Relaxed structures from a DFT study of these cases:
- bulk polar (Pca21) Hf0.5Zr0.5O2; ordered alloy, stress-free
- bulk CsCl-type CoAl; stress-free
- a shorted capacitor of polar (Pca21) Hf0.5Zr0.5O2 (001) between CoAl(110) electrodes; 8 cation planes thick, ordered alloy, CsCl-type CoAl strained to fit the film, abrupt single-domain model

They can include metastable forms, forms that only their symmetry keeps from distorting, and reference structures, such as a clean host or a free molecule. Many lattices were held, and may come from another functional. Learned potentials proposed many of the starting structures, and made any amorphous part.

A periodic stack of film and electrode (40 Al, 40 Co, 24 Hf, 96 O and 24 Zr atoms), relaxed in r2SCAN+rVV10 with its third lattice vector free:
224
Lattice="5.2453 0 0 0.0046 15.1053 0 0.8433 3.2465 31.1497" pbc="T T T"
Hf 5.046 4.976 0.047
Hf 5.056 14.983 0.1
Zr 2.425 7.619 0.178
O 3.332 10.925 0.589
O 0.68 11.635 0.618
O 3.33 0.936 0.696
O 0.728 1.607 0.653
O 3.333 5.937 0.772
O 0.679 6.609 0.817
O 4.012 3.531 1.196
O 1.368 3.978 1.206
O 4.016 8.593 1.308
O 1.339 9.05 1.283
O 3.993 13.595 1.258
O 1.365 14.044 1.268
Hf 0.161 2.599 2.506
Zr 2.796 10.001 2.544
Hf 0.166 12.647 2.515
Zr 2.766 4.936 2.551
Hf 0.147 7.637 2.604
Zr 2.775 15.012 2.56
O 4.57 0.875 3.173
O 1.913 1.63 3.189
O 1.928 6.672 3.222
O 4.565 10.956 3.208
O 1.939 11.718 3.158
O 4.537 5.925 3.261
O 3.854 3.546 3.764
O 1.199 3.971 3.77
O 3.853 8.609 3.814
O 1.223 9.021 3.811
O 3.865 13.628 3.779
O 1.213 14.034 3.782
Zr 2.433 2.585 5.069
Hf 5.058 4.924 5.071
Zr 2.444 7.631 5.099
Hf 5.065 9.964 5.085
Zr 2.448 12.663 5.073
Hf 5.072 14.992 5.055
O 3.287 0.848 5.674
O 0.657 1.612 5.723
O 3.295 5.891 5.732
O 0.663 6.641 5.747
O 3.287 10.921 5.696
O 0.664 11.691 5.712
O 4.002 3.547 6.317
O 1.36 3.971 6.313
O 4.008 8.587 6.335
O 1.36 9.007 6.337
O 4.011 13.624 6.308
O 1.364 14.046 6.305
Hf 5.405 2.6 7.587
Zr 2.78 4.937 7.603
Hf 5.406 7.639 7.608
Zr 2.788 9.98 7.613
Hf 5.408 12.671 7.586
Zr 2.784 15.008 7.592
O 4.563 0.877 8.224
O 1.939 1.654 8.206
O 1.932 6.671 8.242
O 4.581 10.933 8.221
O 1.949 11.73 8.187
O 4.553 5.921 8.284
O 1.214 3.98 8.849
O 3.866 13.623 8.829
O 1.224 14.056 8.825
O 3.863 3.56 8.857
O 3.872 8.586 8.854
O 1.221 9.012 8.863
Zr 2.432 2.59 10.12
Hf 5.063 4.922 10.127
Zr 2.449 7.638 10.127
Hf 5.056 9.968 10.13
Zr 2.435 12.648 10.116
Hf 5.061 14.988 10.097
O 0.638 1.635 10.741
O 3.244 10.869 10.66
O 0.62 11.727 10.677
O 3.269 15.94 10.686
O 3.303 5.901 10.808
O 0.677 6.64 10.786
O 3.996 13.611 11.348
O 1.332 14.055 11.339
O 3.999 3.552 11.403
O 1.363 3.984 11.383
O 3.985 8.567 11.383
O 1.362 9.002 11.391
Hf 5.422 2.592 12.627
Hf 5.406 7.636 12.612
Hf 5.411 12.65 12.621
Zr 2.771 14.995 12.591
Zr 2.805 4.933 12.67
Zr 2.799 9.998 12.663
O 4.662 10.812 13.045
O 2.024 11.814 13.021
O 1.976 1.694 13.186
O 4.58 15.949 13.177
O 4.609 5.892 13.326
O 1.906 6.648 13.357
O 3.857 13.603 13.846
O 1.253 4 13.914
O 3.927 8.523 13.924
O 1.22 8.984 13.918
O 1.253 14.094 13.853
O 3.909 3.538 13.972
Zr 2.402 2.553 15.136
Zr 2.459 7.674 15.13
Hf 5.039 10.007 15.119
Zr 2.395 12.629 15.086
Hf 5.005 14.968 15.057
Hf 5.062 4.873 15.188
O 3.107 10.703 15.249
O 0.454 11.909 15.206
O 0.53 1.66 15.586
O 3.207 15.915 15.612
O 3.404 5.94 15.66
O 1.244 3.849 16.437
O 0.992 6.386 16.368
O 1.325 8.965 16.435
O 3.871 13.627 16.364
O 1.2 14.153 16.389
O 3.924 8.483 16.492
O 3.878 3.609 16.571
O 4.853 10.655 17.307
O 2.092 11.935 17.288
Hf 5.343 12.635 17.363
Hf 5.334 2.416 17.54
Zr 2.534 5.086 17.47
Zr 2.822 10.024 17.558
Zr 2.709 14.995 17.585
Hf 5.378 7.783 17.723
O 4.591 15.739 17.975
O 1.968 16.828 17.987
O 4.143 6.168 18.219
Co 1.941 12.335 19.142
Al 5.508 10.478 19.176
Al 3.144 6.932 19.763
Co 4.456 4.956 19.888
Co 1.768 8.796 19.924
Co 1.876 16.24 19.949
Co 4.498 16.256 19.924
Al 3.163 3.067 19.974
Co 1.846 4.978 19.982
Co 4.573 12.48 19.954
Al 0.625 14.303 20.01
Co 4.438 8.741 20.129
Al 0.549 3.103 20.194
Al 3.159 14.244 20.236
Al 0.567 6.865 20.306
Al 3.146 10.655 20.33
O 1.898 11.855 21.025
Al 3.166 4.998 22.001
Al 3.18 16.291 22.049
Co 1.871 3.089 22.123
Co 4.463 3.086 22.101
Al 5.784 4.984 22.087
Al 5.773 8.758 22.138
Al 5.803 12.498 22.099
Co 4.517 14.394 22.144
Al 5.802 16.301 22.059
Co 1.871 6.87 22.207
Co 4.447 6.869 22.191
Al 3.158 8.742 22.153
Al 3.192 12.521 22.219
Co 1.859 14.46 22.231
Co 4.489 10.628 22.324
Co 1.843 10.544 22.435
Al 3.167 3.099 24.139
Co 1.856 4.991 24.124
Co 4.478 4.985 24.112
Co 4.487 16.315 24.133
Al 5.795 3.1 24.164
Al 3.167 6.882 24.25
Al 5.787 6.877 24.233
Al 3.176 14.433 24.206
Al 5.805 14.434 24.213
Co 1.869 16.33 24.17
Co 1.854 8.753 24.29
Co 4.479 8.756 24.286
Co 1.857 12.539 24.26
Co 4.496 12.544 24.261
Al 3.179 10.644 24.359
Al 5.785 10.642 24.354
Al 3.17 4.995 26.12
Co 1.885 3.114 26.167
Co 4.458 3.107 26.152
Al 5.788 4.987 26.216
Co 1.866 14.459 26.248
Co 4.489 14.459 26.241
Al 3.177 16.344 26.221
Al 5.801 16.351 26.206
Co 1.852 6.871 26.3
Co 4.483 6.873 26.301
Al 3.174 12.555 26.297
Al 5.801 12.565 26.313
Al 5.79 8.743 26.385
Al 3.171 8.764 26.371
Co 1.832 10.654 26.392
Co 4.512 10.656 26.392
Al 5.782 3.174 28.135
Co 1.997 4.897 28.133
Co 4.323 4.912 28.138
Co 4.48 16.35 28.223
Co 1.879 16.36 28.206
Al 3.17 10.701 28.331
Co 1.856 12.672 28.291
Co 4.502 12.668 28.268
Al 3.177 14.489 28.321
Al 5.805 14.534 28.329
Al 3.173 6.93 28.391
Co 1.825 8.841 28.39
Co 4.524 8.85 28.415
Al 5.78 6.688 28.501
Al 5.798 10.738 28.889
Al 3.171 3.1 28.96
O 1.855 7.312 29.761
O 4.488 7.362 29.809
O 1.81 11.692 29.968
O 4.538 11.766 29.959
O 1.906 17.225 29.951
O 4.463 17.3 29.957
Zr 3.29 5.831 31.109
Hf 5.903 13.123 31.112
Zr 3.275 15.914 31.109
